Relaxed structures from a DFT study of interstitial B in BN (F-43m)

They can include metastable forms, forms that only their symmetry keeps from distorting, and reference structures, such as a clean host or a free molecule. Many lattices were held, and may come from another functional. Learned potentials proposed many of the starting structures, and made any amorphous part.

A supercell with the defect (109 B and 108 N atoms, charge -1), relaxed in r2SCAN:
217
Lattice="0 10.8294 0 -10.8294 0 0 0 0 10.8294" pbc="T T T"
B -3.608 0.002 0.002
B -9.01 1.846 0.014
B -5.411 1.81 0.001
B -1.846 1.852 0
B -7.206 3.622 0.004
B -3.622 3.618 0.001
B -0.005 3.617 0.005
B -9.02 5.409 0.004
B -5.403 5.407 0
B -1.819 5.403 0.006
B -3.614 7.216 0.002
B -0.019 7.176 0.019
B -8.998 8.796 0.028
B -5.417 9.025 0
B -0.103 0.23 0.103
N -6.317 0.905 0.904
N -2.719 0.911 0.907
N -8.11 2.733 0.915
N -4.514 2.708 0.908
N -0.916 2.735 0.916
N -9.927 4.512 0.911
N -6.306 4.512 0.91
N -2.719 4.512 0.91
N -8.108 6.29 0.917
N -4.512 6.317 0.908
N -0.917 6.29 0.917
N -6.31 8.115 0.905
N -2.711 8.119 0.906
N -8.153 9.92 0.872
N -4.513 9.927 0.903
N -0.908 9.94 0.908
N -9.93 1.007 0.987
N -9.921 8.011 0.992
B -9.041 0.011 1.798
B -5.417 0.001 1.803
B -7.218 1.808 1.806
B -3.613 1.804 1.809
B 0 1.852 1.846
B -9.02 3.622 1.818
B -5.413 3.608 1.808
B -1.812 3.617 1.812
B -7.213 5.408 1.812
B -3.613 5.417 1.809
B -0.006 5.403 1.819
B -9.025 7.169 1.849
B -5.413 7.221 1.809
B -1.809 7.217 1.809
B -10.819 9.017 1.795
B -7.231 9.024 1.793
B -3.609 9.024 1.805
B -1.806 10.826 1.806
N -8.12 0.905 2.708
N -4.515 0.901 2.71
N -0.907 0.911 2.719
N -9.928 2.738 2.737
N -6.314 2.707 2.711
N -2.713 2.708 2.713
N -8.115 4.512 2.718
N -4.513 4.512 2.711
N -0.91 4.512 2.719
N -9.927 6.286 2.738
N -6.313 6.317 2.712
N -2.712 6.317 2.712
N -8.119 8.115 2.715
N -4.513 8.123 2.71
N -0.906 8.119 2.711
N -9.928 9.928 2.705
N -6.322 9.926 2.702
N -2.714 9.928 2.714
B -7.221 0.001 3.607
B -0.002 0.002 3.608
B -9.024 1.81 3.613
B -5.414 1.803 3.61
B -1.809 1.804 3.613
B -7.216 3.608 3.611
B -3.611 3.609 3.611
B -0.001 3.618 3.622
B -9.024 5.407 3.621
B -5.413 5.415 3.611
B -1.809 5.417 3.613
B -7.215 7.221 3.611
B -3.611 7.222 3.611
B -0.002 7.216 3.614
B -9.024 9.025 3.607
B -5.416 9.025 3.608
B -1.805 9.024 3.609
B -3.611 10.828 3.611
N -9.927 0.905 4.512
N -6.314 0.901 4.51
N -2.71 0.901 4.515
N -8.116 2.709 4.51
N -4.512 2.706 4.512
N -0.908 2.708 4.514
N -9.927 4.512 4.512
N -6.313 4.512 4.512
N -2.711 4.512 4.513
N -8.117 6.317 4.512
N -4.512 6.318 4.512
N -0.908 6.317 4.512
N -9.927 8.121 4.512
N -6.314 8.123 4.512
N -2.71 8.123 4.513
N -8.122 9.927 4.511
N -4.512 9.927 4.512
N -0.903 9.927 4.513
B -9.023 0.002 5.416
B -1.803 0.001 5.417
B -7.215 1.804 5.411
B -3.61 1.803 5.414
B -0.001 1.81 5.411
B -9.023 3.619 5.402
B -5.413 3.609 5.413
B -1.808 3.608 5.413
B -7.215 5.417 5.411
B -3.611 5.415 5.413
B 0 5.407 5.403
B -9.022 7.216 5.411
B -5.413 7.222 5.413
B -1.809 7.221 5.413
B -7.219 9.024 5.415
B -3.608 9.025 5.416
B 0 9.025 5.417
B -5.413 10.828 5.413
N -8.117 0.911 6.305
N -4.509 0.901 6.314
N -0.904 0.905 6.317
N -9.926 2.738 6.287
N -6.312 2.708 6.312
N -2.711 2.707 6.314
N -8.114 4.512 6.305
N -4.512 4.512 6.313
N -0.91 4.512 6.306
N -9.927 6.287 6.287
N -6.312 6.317 6.312
N -2.712 6.317 6.313
N -8.118 8.119 6.314
N -4.512 8.123 6.314
N -0.905 8.115 6.31
N -9.926 9.928 6.319
N -6.311 9.928 6.311
N -2.702 9.926 6.323
B -10.812 0.011 7.226
B -3.607 0.001 7.221
B -5.411 1.804 7.215
B -1.806 1.808 7.218
B -9.024 1.852 7.177
B -7.212 3.617 7.212
B -3.611 3.608 7.216
B -0.004 3.622 7.206
B -9.018 5.403 7.206
B -5.411 5.417 7.215
B -1.812 5.408 7.213
B -10.828 7.17 7.176
B -7.216 7.217 7.216
B -3.611 7.221 7.215
B -9.034 9.018 7.229
B -5.415 9.024 7.219
B -1.793 9.024 7.231
B -7.217 10.826 7.217
N -9.924 1.008 8.037
N -9.932 8.013 8.034
N -6.305 0.911 8.117
N -2.708 0.905 8.12
N -8.108 2.735 8.108
N -4.51 2.709 8.116
N -0.915 2.733 8.11
N -9.927 4.512 8.114
N -6.305 4.512 8.114
N -2.718 4.512 8.115
N -8.108 6.29 8.108
N -4.512 6.317 8.117
N -0.917 6.29 8.108
N -6.314 8.119 8.118
N -2.715 8.115 8.119
N -8.116 9.94 8.116
N -4.511 9.927 8.122
N -0.872 9.92 8.153
B -8.92 0.23 8.92
B -5.416 0.002 9.023
B -1.798 0.011 9.041
B -3.613 1.81 9.024
B -0.014 1.846 9.009
B -7.177 1.852 9.024
B -9.019 3.617 9.019
B -5.402 3.619 9.023
B -1.818 3.622 9.02
B -7.206 5.403 9.018
B -3.621 5.407 9.024
B -0.004 5.409 9.02
B -9.005 7.177 9.005
B -5.411 7.216 9.022
B -1.849 7.169 9.025
B -0.028 8.796 8.998
B -7.229 9.018 9.034
B -3.607 9.025 9.024
N -4.512 0.905 9.927
N -8.037 1.008 9.924
N -0.987 1.008 9.929
N -9.927 2.724 9.927
N -6.287 2.738 9.926
N -2.737 2.738 9.928
N -8.114 4.512 9.927
N -4.512 4.512 9.927
N -0.911 4.512 9.927
N -9.927 6.299 9.927
N -6.287 6.287 9.927
N -2.738 6.286 9.927
N -8.034 8.013 9.932
N -0.992 8.011 9.921
N -4.512 8.121 9.927
N -9.931 9.195 9.931
N -6.319 9.928 9.926
N -2.705 9.928 9.928
B -9.925 10.515 9.925
B -7.226 0.011 10.812
B -7.176 7.17 10.828
B -1.795 9.017 10.819
